Crystal record: K3Cl2I (P-6m2)

The formula and the starting structure were drawn at random, so another structure may well be more stable.

How was it computed?
LDA: plane-wave DFT (VASP), gave the structure
G0W0@LDA: many-body GW (ABINIT), at the LDA geometry
SevenNet-l3i5+D3(BJ): machine-learned potential, relaxed for itself
r2SCAN: meta-GGA DFT (Quantum ESPRESSO), at the LDA geometry

The G0W0@LDA gap is rough, as its k-mesh is coarse. Spin-orbit coupling is left out of the properties listed below, though the crystal holds I. The formation energy's elemental references include the I2 molecule.

Where are the atoms?
The crystal is hexagonal (P-6m2). Its primitive cell in extended XYZ format, in Å:
6
Lattice="4.3237 0 0 -2.1619 3.7445 0 0 0 11.7988" pbc="T T T"
Cl 0 2.496 7.761
Cl 0 2.496 4.038
K 2.162 1.248 2.232
K 2.162 1.248 5.899
K 2.162 1.248 9.566
I 0 0 0

What is known of its stability?
At 0 K, LDA finds no imaginary vibration at the zone centre.

What does the calculation predict?
Band gap (eV): LDA gives 3.15, G0W0@LDA gives 5.63, r2SCAN gives 4.08
Formation energy (eV/atom): LDA gives −1.948, SevenNet-l3i5+D3(BJ) gives −1.960
Volume per atom (Å³): LDA gives 31.84, SevenNet-l3i5+D3(BJ) gives 34.93
Mean static permittivity: LDA gives 5.1
Bulk modulus (GPa): LDA gives 20, SevenNet-l3i5+D3(BJ) gives 15
Harmonic-mean electron mass (m_e): LDA gives 0.401, r2SCAN gives 0.432
Harmonic-mean hole mass (m_e): LDA gives 0.95, r2SCAN gives 1.06
Mean electronic permittivity: LDA gives 2.77

In LDA the gap is direct; the valence edge is mainly I p; the conduction edge is mainly K s and Cl s.

Computing times, on virtual CPUs of a shared server
Method | k-points | One run
LDA (VASP) | 7×7×2 | not given
r2SCAN (Quantum ESPRESSO) | 7×7×2 | 6.1 min on 2 CPUs
HSEsol (VASP) | 4×4×1 | not given
G0W0@LDA (ABINIT) | 3×3×1 | not given
SevenNet-l3i5+D3(BJ) | n/a | under 1 s on 1 CPU
One run is the wall time to compute the 6-atom cell from scratch, at fixed geometry with those k-points, plus any analysis of its bands, orbitals and charges, which differs between methods.